Relaxed structures from a DFT study of the Σ51 (117)[1-10] symmetric tilt grain boundary in bcc W

They can include metastable forms and reference structures, such as a clean host or a free molecule. Learned potentials proposed many of the starting structures, and made any amorphous part.

One form of the boundary (W116), relaxed in r2SCAN:
116
Lattice="4.4816 0 0 2.2408 16.0026 0 0 0 26.3779" pbc="T T T"
W 4.482 11.451 0.003
W 4.482 4.551 0.098
W 2.241 13.653 0.467
W 2.241 6.751 0.588
W 4.482 15.838 0.829
W 4.482 8.948 1.064
W 4.482 2.029 1.21
W 2.241 11.15 1.536
W 2.241 4.247 1.616
W 4.482 13.348 2.026
W 4.482 6.449 2.129
W 2.241 15.503 2.434
W 2.241 8.633 2.617
W 2.241 1.7 2.745
W 4.482 10.857 3.046
W 4.482 3.955 3.107
W 2.241 13.043 3.644
W 2.241 6.146 3.709
W 4.482 15.184 4.049
W 4.482 8.292 4.165
W 4.482 1.361 4.289
W 2.241 10.544 4.545
W 2.241 3.659 4.576
W 4.482 12.786 5.232
W 4.482 5.887 5.299
W 2.241 1.125 5.848
W 2.241 14.89 5.845
W 2.241 7.956 5.855
W 4.482 3.35 5.962
W 4.482 10.209 5.953
W 2.241 3.35 7.328
W 2.241 10.209 7.337
W 4.482 1.125 7.442
W 4.482 7.956 7.435
W 4.482 14.89 7.445
W 2.241 5.887 7.991
W 2.241 12.786 8.058
W 4.482 3.659 8.714
W 4.482 10.544 8.745
W 2.241 1.361 9
W 2.241 8.292 9.125
W 2.241 15.184 9.241
W 4.482 6.146 9.58
W 4.482 13.043 9.646
W 2.241 3.955 10.183
W 2.241 10.857 10.244
W 4.482 1.7 10.545
W 4.482 8.633 10.673
W 4.482 15.503 10.856
W 2.241 6.449 11.161
W 2.241 13.348 11.264
W 4.482 4.247 11.674
W 4.482 11.15 11.754
W 2.241 2.029 12.08
W 2.241 8.948 12.226
W 2.241 15.838 12.461
W 4.482 6.751 12.702
W 4.482 13.653 12.823
W 2.241 4.551 13.192
W 2.241 11.451 13.287
W 4.482 2.349 13.656
W 4.482 9.251 13.777
W 2.241 0.164 14.018
W 2.241 7.055 14.253
W 2.241 13.974 14.399
W 4.482 4.853 14.725
W 4.482 11.755 14.805
W 2.241 2.654 15.215
W 2.241 9.554 15.318
W 4.482 0.5 15.623
W 4.482 7.37 15.806
W 4.482 14.303 15.934
W 2.241 5.146 16.235
W 2.241 12.047 16.296
W 4.482 2.96 16.833
W 4.482 9.857 16.898
W 2.241 0.819 17.238
W 2.241 7.711 17.354
W 2.241 14.642 17.478
W 4.482 5.458 17.734
W 4.482 12.344 17.765
W 2.241 3.216 18.421
W 2.241 10.116 18.488
W 4.482 1.112 19.034
W 4.482 8.046 19.044
W 4.482 14.877 19.037
W 2.241 5.794 19.142
W 2.241 12.653 19.151
W 4.482 5.794 20.526
W 4.482 12.653 20.517
W 2.241 1.112 20.634
W 2.241 8.046 20.624
W 2.241 14.877 20.631
W 4.482 3.216 21.247
W 4.482 10.116 21.18
W 2.241 5.458 21.934
W 2.241 12.344 21.903
W 4.482 14.642 22.189
W 4.482 7.711 22.314
W 4.482 0.819 22.43
W 2.241 2.96 22.835
W 2.241 9.857 22.769
W 4.482 5.146 23.433
W 4.482 12.047 23.372
W 2.241 14.303 23.734
W 2.241 7.37 23.862
W 2.241 0.5 24.045
W 4.482 9.554 24.35
W 4.482 2.654 24.453
W 2.241 4.853 24.943
W 2.241 11.755 24.863
W 4.482 13.974 25.269
W 4.482 7.055 25.415
W 4.482 0.164 25.65
W 2.241 9.251 25.891
W 2.241 2.349 26.012

One form of the boundary (W116), relaxed in r2SCAN:
116
Lattice="4.4816 0 0 2.2408 16.0026 0 0 0 26.3682" pbc="T T T"
W 4.482 11.289 0.011
W 4.482 4.387 0.102
W 2.241 13.481 0.477
W 2.241 6.593 0.601
W 4.482 15.661 0.837
W 4.482 8.782 1.097
W 4.482 1.856 1.205
W 2.241 10.987 1.542
W 2.241 4.097 1.587
W 4.482 13.186 2.057
W 4.482 6.285 2.171
W 2.241 15.334 2.452
W 2.241 8.446 2.646
W 2.241 1.529 2.733
W 4.482 10.687 3.049
W 4.482 3.807 3.089
W 2.241 6.011 3.738
W 2.241 12.891 3.678
W 4.482 15.033 4.096
W 4.482 1.185 4.275
W 4.482 8.063 4.26
W 2.241 3.49 4.477
W 2.241 10.375 4.516
W 4.482 12.663 5.317
W 4.482 3.219 5.835
W 2.241 1.065 5.867
W 2.241 7.872 5.858
W 4.482 10.064 5.897
W 2.241 14.826 5.929
W 4.482 5.764 6.387
W 2.241 3.526 7.212
W 2.241 10.401 7.288
W 4.482 1.221 7.461
W 4.482 14.998 7.539
W 4.482 8.129 7.609
W 2.241 6.012 8.036
W 2.241 12.933 8.106
W 4.482 3.816 8.658
W 4.482 10.728 8.706
W 2.241 1.539 8.985
W 2.241 8.489 9.151
W 2.241 15.339 9.283
W 4.482 6.307 9.619
W 4.482 13.2 9.677
W 2.241 4.108 10.143
W 2.241 11.021 10.237
W 4.482 1.875 10.53
W 4.482 8.805 10.702
W 4.482 15.678 10.868
W 2.241 6.606 11.175
W 2.241 13.514 11.281
W 4.482 4.409 11.662
W 4.482 11.31 11.742
W 2.241 2.2 12.082
W 2.241 9.112 12.247
W 4.482 0.015 12.466
W 4.482 6.911 12.723
W 4.482 13.821 12.829
W 2.241 4.714 13.195
W 2.241 11.615 13.286
W 4.482 2.522 13.661
W 4.482 9.41 13.786
W 2.241 0.342 14.021
W 2.241 7.221 14.281
W 2.241 14.147 14.389
W 4.482 5.016 14.726
W 4.482 11.906 14.771
W 2.241 2.817 15.241
W 2.241 9.717 15.355
W 4.482 0.669 15.636
W 4.482 7.557 15.83
W 4.482 14.474 15.917
W 2.241 5.316 16.233
W 2.241 12.195 16.273
W 4.482 3.112 16.862
W 4.482 9.991 16.922
W 2.241 0.969 17.28
W 2.241 7.94 17.444
W 2.241 14.817 17.459
W 4.482 5.627 17.7
W 4.482 12.513 17.662
W 2.241 3.34 18.501
W 4.482 8.131 19.042
W 2.241 12.783 19.019
W 4.482 1.177 19.113
W 2.241 5.938 19.081
W 4.482 14.938 19.051
W 2.241 10.239 19.571
W 4.482 12.477 20.396
W 4.482 5.602 20.472
W 2.241 14.781 20.645
W 2.241 1.005 20.723
W 2.241 7.874 20.793
W 4.482 9.991 21.22
W 4.482 3.069 21.29
W 2.241 12.186 21.842
W 2.241 5.274 21.89
W 4.482 14.464 22.169
W 4.482 7.513 22.335
W 4.482 0.664 22.467
W 2.241 9.695 22.803
W 2.241 2.803 22.862
W 4.482 11.895 23.327
W 4.482 4.981 23.421
W 2.241 14.127 23.714
W 2.241 7.197 23.886
W 2.241 0.325 24.052
W 4.482 9.397 24.359
W 4.482 2.489 24.465
W 2.241 11.594 24.846
W 2.241 4.692 24.926
W 4.482 13.802 25.266
W 4.482 6.891 25.432
W 2.241 15.987 25.65
W 2.241 9.092 25.907
W 2.241 2.182 26.013

One form of the boundary (W234), relaxed in r2SCAN:
234
Lattice="8.9633 0 0 -2.2408 16.0026 0 0 0 26.4998" pbc="T T T"
W -0.002 8.171 0.134
W 4.481 8.166 0.117
W -0.002 1.258 0.34
W 4.481 1.271 0.333
W 2.242 10.377 0.564
W 6.718 10.39 0.553
W 2.239 3.455 0.778
W 6.722 3.454 0.774
W -0.002 12.575 0.998
W 4.482 12.574 0.993
W 0.002 5.637 1.219
W 4.479 5.649 1.204
W 2.24 14.758 1.435
W 6.721 14.772 1.427
W 6.723 7.855 1.65
W 2.24 7.857 1.659
W 2.239 0.96 1.894
W 6.723 0.959 1.894
W 0 10.075 2.105
W 4.48 10.072 2.101
W 0.001 3.134 2.346
W 4.479 3.144 2.323
W 2.241 12.245 2.563
W 6.722 12.277 2.562
W 2.237 5.335 2.774
W 6.726 5.321 2.76
W -0.005 14.451 2.963
W 4.485 14.451 2.962
W 0.001 7.534 3.159
W 4.481 7.545 3.154
W 4.48 0.659 3.393
W 0 0.652 3.468
W 6.722 9.775 3.644
W 2.24 9.759 3.677
W 2.225 2.832 3.935
W 6.737 2.825 3.931
W -0.001 11.95 4.134
W 4.482 11.951 4.134
W -0.003 4.95 4.331
W 4.484 5.009 4.297
W 2.24 14.098 4.484
W 6.722 14.193 4.549
W 6.727 7.249 4.658
W 2.238 7.282 4.7
W 2.227 0.374 4.963
W 6.734 0.37 4.964
W -0.095 9.478 5.177
W 4.576 9.48 5.178
W 4.482 2.572 5.458
W 6.722 11.642 5.731
W 0 2.301 5.83
W 2.24 11.489 5.829
W 2.223 4.67 5.871
W 6.74 4.661 5.876
W 0.007 13.843 6.001
W 4.474 13.844 6.003
W -0.031 6.907 6.104
W 4.519 6.927 6.103
W 4.476 0.056 6.288
W 6.723 9.24 6.922
W 7.655 0.049 7.51
W 1.321 0.055 7.511
W 2.455 2.337 7.503
W 6.515 2.327 7.494
W 0.004 4.453 7.513
W 4.48 4.509 7.509
W 2.244 6.705 7.514
W 0.983 9.132 7.522
W 3.479 9.142 7.521
W -0.071 11.506 7.523
W 4.556 11.506 7.522
W 2.241 13.59 7.509
W 6.724 13.675 7.517
W 6.726 6.655 7.552
W 4.486 0.042 8.734
W -0.015 6.896 8.948
W 4.504 6.921 8.947
W 0.008 13.828 9.02
W 4.477 13.827 9.02
W 0.008 2.275 9.182
W 6.744 4.621 9.157
W 2.227 4.658 9.15
W 2.241 11.48 9.175
W 6.724 11.574 9.233
W 4.484 2.552 9.557
W -0.105 9.463 9.845
W 4.586 9.467 9.844
W 6.743 0.349 10.054
W 2.227 0.351 10.054
W 2.239 7.254 10.332
W 6.729 7.236 10.377
W 2.242 14.074 10.534
W 6.724 14.156 10.472
W 0.001 4.925 10.698
W 4.482 4.985 10.727
W -0.007 11.921 10.88
W 4.49 11.922 10.881
W 2.226 2.808 11.083
W 6.739 2.8 11.095
W 2.241 9.733 11.329
W 6.723 9.751 11.378
W 0.002 0.623 11.551
W 4.483 0.634 11.626
W 0.002 7.518 11.873
W 4.482 7.526 11.878
W -0.002 14.421 12.056
W 4.487 14.42 12.056
W 2.237 5.309 12.253
W 6.729 5.296 12.265
W 2.242 12.217 12.449
W 6.724 12.252 12.449
W 0.002 3.106 12.673
W 4.482 3.118 12.695
W 0.001 10.05 12.917
W 4.483 10.051 12.92
W 2.241 0.933 13.122
W 6.725 0.931 13.125
W 2.241 7.837 13.366
W 6.725 7.831 13.384
W 2.242 14.731 13.583
W 6.724 14.744 13.589
W 0.004 5.613 13.803
W 4.48 5.626 13.814
W 0 12.548 14.024
W 4.483 12.548 14.028
W 2.241 3.429 14.243
W 6.725 3.427 14.248
W 2.243 10.354 14.454
W 6.72 10.365 14.469
W 0.002 1.23 14.677
W 4.482 1.245 14.685
W -0.001 8.147 14.9
W 4.482 8.145 14.909
W 0 15.043 15.143
W 4.484 15.043 15.144
W 2.242 5.93 15.351
W 6.723 5.928 15.355
W 2.243 12.858 15.573
W 6.722 12.869 15.596
W 0.001 3.725 15.812
W 4.482 3.757 15.813
W -0.003 10.682 16.01
W 4.486 10.668 16.024
W 2.237 1.552 16.212
W 6.728 1.551 16.213
W 2.241 8.457 16.404
W 6.722 8.469 16.409
W 2.242 15.344 16.643
W 6.722 15.35 16.718
W 0 6.228 16.893
W 4.482 6.243 16.927
W -0.014 13.178 17.181
W 4.497 13.17 17.185
W 2.24 4.052 17.384
W 6.724 4.053 17.384
W 2.238 10.993 17.547
W 6.726 11.052 17.581
W 4.482 1.904 17.734
W 0 1.81 17.799
W 4.485 8.72 17.95
W -0.004 8.754 17.907
W -0.012 15.632 18.214
W 4.496 15.628 18.212
W 2.146 6.523 18.428
W 6.817 6.524 18.427
W 2.24 13.43 18.708
W 0 4.36 18.981
W 4.482 4.513 19.079
W -0.018 11.342 19.126
W 4.5 11.333 19.121
W 6.723 13.702 19.08
W 2.248 2.159 19.253
W 6.715 2.16 19.251
W 2.204 9.076 19.353
W 6.754 9.096 19.354
W 2.246 15.946 19.538
W 0 6.762 20.172
W 0.208 13.676 20.744
W -0.002 2.328 20.767
W 4.481 2.413 20.759
W 2.167 4.497 20.772
W 6.794 4.497 20.773
W 3.244 6.86 20.771
W 5.74 6.871 20.772
W -0.003 9.347 20.802
W 4.479 9.298 20.764
W 2.242 11.493 20.759
W 6.719 11.549 20.763
W 4.267 13.665 20.753
W 5.402 15.948 20.761
W -0.933 15.954 20.76
W 2.236 15.961 21.984
W 2.218 9.082 22.197
W 6.738 9.106 22.197
W 2.245 2.175 22.27
W 6.715 2.175 22.27
W 4.482 4.522 22.425
W 4.496 11.344 22.4
W -0.022 11.381 22.407
W 6.714 13.727 22.431
W -0.001 4.429 22.483
W 2.239 13.45 22.807
W 2.136 6.535 23.094
W 6.827 6.54 23.095
W -0.02 15.653 23.303
W 4.495 15.651 23.304
W 4.484 8.749 23.582
W -0.007 8.767 23.627
W -0.002 1.847 23.722
W 4.48 1.929 23.784
W 6.721 11.078 23.948
W 2.24 11.017 23.977
W 2.232 4.081 24.131
W 6.73 4.082 24.13
W -0.017 13.203 24.345
W 4.496 13.195 24.333
W 0 6.252 24.627
W 4.481 6.269 24.579
W 6.72 15.38 24.801
W 2.239 15.369 24.876
W 2.24 8.476 25.127
W 6.72 8.485 25.123
W 2.235 1.582 25.306
W 6.725 1.581 25.306
W -0.006 10.706 25.515
W 4.486 10.693 25.503
W -0.001 3.751 25.699
W 4.48 3.786 25.699
W 2.241 12.884 25.945
W 6.72 12.897 25.923
W 2.239 5.952 26.17
W 6.722 5.952 26.167
W -0.003 15.072 26.375
W 4.482 15.07 26.372

One form of the boundary (W118), relaxed in r2SCAN:
118
Lattice="4.4816 0 0 2.2408 16.0026 0 0 0 26.8345" pbc="T T T"
W 4.482 4.357 0.183
W 2.241 13.444 0.403
W 2.241 6.557 0.652
W 4.482 15.63 0.865
W 4.482 8.721 1.096
W 4.482 1.825 1.283
W 2.241 10.922 1.477
W 2.241 4.064 1.687
W 4.482 13.151 1.905
W 4.482 6.246 2.244
W 2.241 15.322 2.441
W 2.241 8.398 2.689
W 2.241 1.491 2.834
W 4.482 10.572 2.985
W 4.482 3.767 3.194
W 2.241 12.841 3.473
W 2.241 5.988 3.822
W 4.482 15.026 4.102
W 4.482 1.148 4.395
W 4.482 8.041 4.38
W 2.241 10.319 4.524
W 2.241 3.459 4.596
W 4.482 12.501 4.775
W 2.241 1.031 6.015
W 4.482 3.209 5.964
W 2.241 7.948 6
W 4.482 10.158 6.013
W 2.241 14.771 5.97
W 4.482 5.784 6.554
W 4.482 12.638 7.21
W 2.241 3.539 7.347
W 2.241 10.422 7.482
W 4.482 1.232 7.617
W 4.482 8.175 7.752
W 4.482 15.136 7.961
W 2.241 6.046 8.185
W 2.241 12.945 8.527
W 4.482 3.85 8.804
W 4.482 10.693 9.02
W 2.241 1.592 9.176
W 2.241 8.515 9.344
W 2.241 15.421 9.585
W 4.482 6.345 9.796
W 4.482 13.251 10.1
W 2.241 4.15 10.302
W 2.241 11.031 10.538
W 4.482 1.928 10.724
W 4.482 8.828 10.933
W 4.482 15.734 11.158
W 2.241 6.652 11.362
W 2.241 13.545 11.607
W 4.482 4.459 11.828
W 4.482 11.338 12.062
W 2.241 2.244 12.263
W 2.241 9.14 12.505
W 4.482 0.052 12.716
W 4.482 6.964 12.935
W 4.482 13.859 13.169
W 2.241 4.766 13.363
W 2.241 11.646 13.601
W 4.482 2.559 13.82
W 4.482 9.446 14.07
W 2.241 0.373 14.283
W 2.241 7.281 14.513
W 2.241 14.177 14.7
W 4.482 5.081 14.894
W 4.482 11.939 15.105
W 2.241 2.852 15.323
W 2.241 9.757 15.661
W 4.482 0.681 15.859
W 4.482 7.605 16.106
W 4.482 14.512 16.251
W 2.241 5.431 16.403
W 2.241 12.236 16.611
W 4.482 3.161 16.89
W 4.482 10.014 17.239
W 2.241 0.977 17.519
W 2.241 7.961 17.797
W 2.241 14.855 17.813
W 4.482 5.684 17.941
W 4.482 12.543 18.013
W 2.241 3.502 18.192
W 4.482 1.232 19.387
W 2.241 5.845 19.43
W 4.482 8.055 19.417
W 2.241 12.794 19.381
W 4.482 14.972 19.432
W 2.241 10.219 19.971
W 2.241 3.365 20.628
W 4.482 12.464 20.764
W 4.482 5.581 20.899
W 2.241 14.771 21.034
W 2.241 7.827 21.169
W 2.241 0.867 21.378
W 4.482 9.957 21.602
W 4.482 3.057 21.944
W 2.241 12.153 22.221
W 2.241 5.31 22.437
W 4.482 14.41 22.593
W 4.482 7.488 22.761
W 4.482 0.581 23.002
W 2.241 9.657 23.213
W 2.241 2.752 23.517
W 4.482 11.852 23.72
W 4.482 4.972 23.955
W 2.241 14.075 24.141
W 2.241 7.174 24.35
W 2.241 0.268 24.575
W 4.482 9.351 24.779
W 4.482 2.457 25.024
W 2.241 11.544 25.246
W 2.241 4.665 25.479
W 4.482 13.759 25.681
W 4.482 6.863 25.922
W 2.241 15.95 26.133
W 2.241 9.038 26.352
W 2.241 2.144 26.586
W 4.482 11.237 26.78

The cleaved cell (W116), relaxed in r2SCAN:
116
Lattice="4.4816 0 0 2.2408 16.0026 0 0 0 39.3779" pbc="T T F"
W 2.241 3.13 7.006
W 2.241 10.043 7.173
W 4.482 1.363 7.333
W 4.482 8.247 7.548
W 4.482 14.998 7.806
W 2.241 5.704 7.989
W 2.241 12.577 8.178
W 4.482 3.636 8.363
W 4.482 10.529 8.529
W 2.241 1.39 8.803
W 2.241 8.284 8.969
W 2.241 15.221 9.148
W 4.482 6.128 9.409
W 4.482 13.058 9.58
W 2.241 3.949 9.913
W 2.241 10.845 10.087
W 4.482 1.74 10.379
W 4.482 8.635 10.56
W 4.482 15.54 10.818
W 2.241 6.428 11.034
W 2.241 13.366 11.194
W 4.482 4.251 11.457
W 4.482 11.15 11.62
W 2.241 2.048 11.912
W 2.241 8.934 12.08
W 2.241 15.864 12.324
W 4.482 6.741 12.551
W 4.482 13.666 12.721
W 2.241 4.549 13.007
W 2.241 11.446 13.153
W 4.482 2.365 13.499
W 4.482 9.247 13.649
W 2.241 0.194 13.906
W 2.241 7.048 14.104
W 2.241 13.986 14.276
W 4.482 4.849 14.553
W 4.482 11.75 14.668
W 2.241 2.666 15.06
W 2.241 9.551 15.174
W 4.482 0.515 15.474
W 4.482 7.368 15.657
W 4.482 14.315 15.806
W 2.241 5.145 16.079
W 2.241 12.044 16.158
W 4.482 2.968 16.679
W 4.482 9.853 16.763
W 2.241 0.835 17.103
W 2.241 7.709 17.204
W 2.241 14.656 17.338
W 4.482 5.463 17.583
W 4.482 12.348 17.624
W 2.241 3.231 18.277
W 2.241 10.117 18.349
W 4.482 1.123 18.88
W 4.482 8.046 18.9
W 4.482 14.885 18.898
W 2.241 5.799 18.998
W 2.241 12.658 19.006
W 4.482 5.799 20.38
W 4.482 12.658 20.372
W 2.241 1.123 20.498
W 2.241 8.046 20.478
W 2.241 14.885 20.479
W 4.482 10.117 21.029
W 4.482 3.231 21.101
W 2.241 5.463 21.795
W 2.241 12.348 21.754
W 4.482 14.656 22.04
W 4.482 7.709 22.174
W 4.482 0.835 22.275
W 2.241 9.853 22.615
W 2.241 2.968 22.699
W 4.482 12.044 23.22
W 4.482 5.145 23.299
W 2.241 14.315 23.572
W 2.241 7.368 23.721
W 2.241 0.515 23.904
W 4.482 9.551 24.204
W 4.482 2.666 24.318
W 2.241 11.75 24.71
W 2.241 4.849 24.825
W 4.482 13.986 25.102
W 4.482 7.048 25.273
W 4.482 0.194 25.472
W 2.241 9.247 25.729
W 2.241 2.365 25.879
W 4.482 11.446 26.224
W 4.482 4.549 26.371
W 2.241 13.666 26.657
W 2.241 6.741 26.827
W 4.482 15.864 27.054
W 4.482 8.934 27.298
W 4.482 2.048 27.466
W 2.241 11.15 27.757
W 2.241 4.251 27.921
W 4.482 13.366 28.184
W 4.482 6.428 28.344
W 2.241 15.54 28.56
W 2.241 8.635 28.818
W 2.241 1.74 28.999
W 4.482 10.845 29.291
W 4.482 3.949 29.465
W 2.241 13.058 29.798
W 2.241 6.128 29.969
W 4.482 15.221 30.23
W 4.482 8.284 30.409
W 4.482 1.39 30.575
W 2.241 10.529 30.849
W 2.241 3.636 31.015
W 4.482 12.577 31.2
W 4.482 5.704 31.389
W 2.241 14.998 31.572
W 2.241 8.247 31.829
W 2.241 1.363 32.044
W 4.482 10.043 32.205
W 4.482 3.13 32.372

The cleaved cell (W116, net moment 1 μB), relaxed in r2SCAN with forces of up to 0.11 eV/Å left:
116
Lattice="4.4816 0 0 2.2408 16.0026 0 0 0 39.3779" pbc="T T F"
W 2.241 14.693 6.695
W 2.241 3.226 7.329
W 2.241 10.075 7.529
W 4.482 1.035 7.683
W 4.482 8.292 7.871
W 4.482 14.947 8.013
W 2.241 5.686 8.302
W 2.241 12.783 8.434
W 4.482 3.599 8.671
W 4.482 10.567 8.885
W 2.241 1.424 9.115
W 2.241 8.289 9.302
W 2.241 15.244 9.622
W 4.482 6.105 9.719
W 4.482 13.058 9.953
W 2.241 3.954 10.251
W 2.241 10.846 10.436
W 4.482 1.758 10.712
W 4.482 8.646 10.879
W 4.482 15.55 11.134
W 2.241 6.432 11.348
W 2.241 13.354 11.549
W 4.482 4.257 11.782
W 4.482 11.146 11.962
W 2.241 2.06 12.248
W 2.241 8.946 12.404
W 2.241 15.881 12.706
W 4.482 6.746 12.872
W 4.482 13.669 13.073
W 2.241 4.555 13.339
W 2.241 11.45 13.497
W 4.482 2.375 13.836
W 4.482 9.251 13.976
W 2.241 0.196 14.232
W 2.241 7.052 14.434
W 2.241 13.99 14.625
W 4.482 4.856 14.885
W 4.482 11.752 15.011
W 2.241 2.673 15.397
W 2.241 9.552 15.508
W 4.482 0.523 15.833
W 4.482 7.372 15.986
W 4.482 14.32 16.148
W 2.241 5.155 16.41
W 2.241 12.048 16.501
W 4.482 2.977 17.018
W 4.482 9.856 17.096
W 2.241 0.836 17.433
W 2.241 7.713 17.541
W 2.241 14.658 17.685
W 4.482 5.468 17.915
W 4.482 12.349 17.968
W 2.241 3.235 18.611
W 2.241 10.118 18.687
W 4.482 1.132 19.235
W 4.482 8.048 19.236
W 4.482 14.889 19.236
W 2.241 5.804 19.33
W 2.241 12.658 19.351
W 4.482 5.801 20.715
W 4.482 12.664 20.715
W 2.241 1.127 20.834
W 2.241 8.05 20.816
W 2.241 14.89 20.825
W 4.482 3.234 21.446
W 4.482 10.122 21.367
W 2.241 5.468 22.133
W 2.241 12.354 22.096
W 4.482 14.66 22.378
W 4.482 7.717 22.511
W 4.482 0.834 22.624
W 2.241 2.971 23.028
W 2.241 9.859 22.96
W 4.482 5.148 23.635
W 4.482 12.048 23.563
W 2.241 14.314 23.919
W 2.241 7.375 24.061
W 2.241 0.518 24.237
W 4.482 9.555 24.542
W 4.482 2.67 24.655
W 2.241 11.753 25.052
W 2.241 4.855 25.162
W 4.482 13.988 25.434
W 4.482 7.056 25.615
W 4.482 0.19 25.83
W 2.241 9.25 26.075
W 2.241 2.374 26.204
W 4.482 11.459 26.573
W 4.482 4.554 26.705
W 2.241 13.674 26.995
W 2.241 6.744 27.164
W 4.482 15.867 27.369
W 4.482 8.937 27.637
W 4.482 2.045 27.788
W 2.241 11.162 28.108
W 2.241 4.242 28.257
W 4.482 13.381 28.527
W 4.482 6.43 28.681
W 2.241 15.527 28.969
W 2.241 8.639 29.163
W 2.241 1.732 29.316
W 4.482 10.86 29.642
W 4.482 3.932 29.791
W 2.241 13.054 30.109
W 2.241 6.124 30.292
W 4.482 15.221 30.518
W 4.482 8.278 30.738
W 4.482 1.402 30.884
W 2.241 10.541 31.19
W 2.241 3.624 31.362
W 4.482 12.633 31.488
W 4.482 5.669 31.718
W 2.241 8.273 32.186
W 2.241 1.294 32.297
W 4.482 9.985 32.549
W 4.482 3.128 32.683
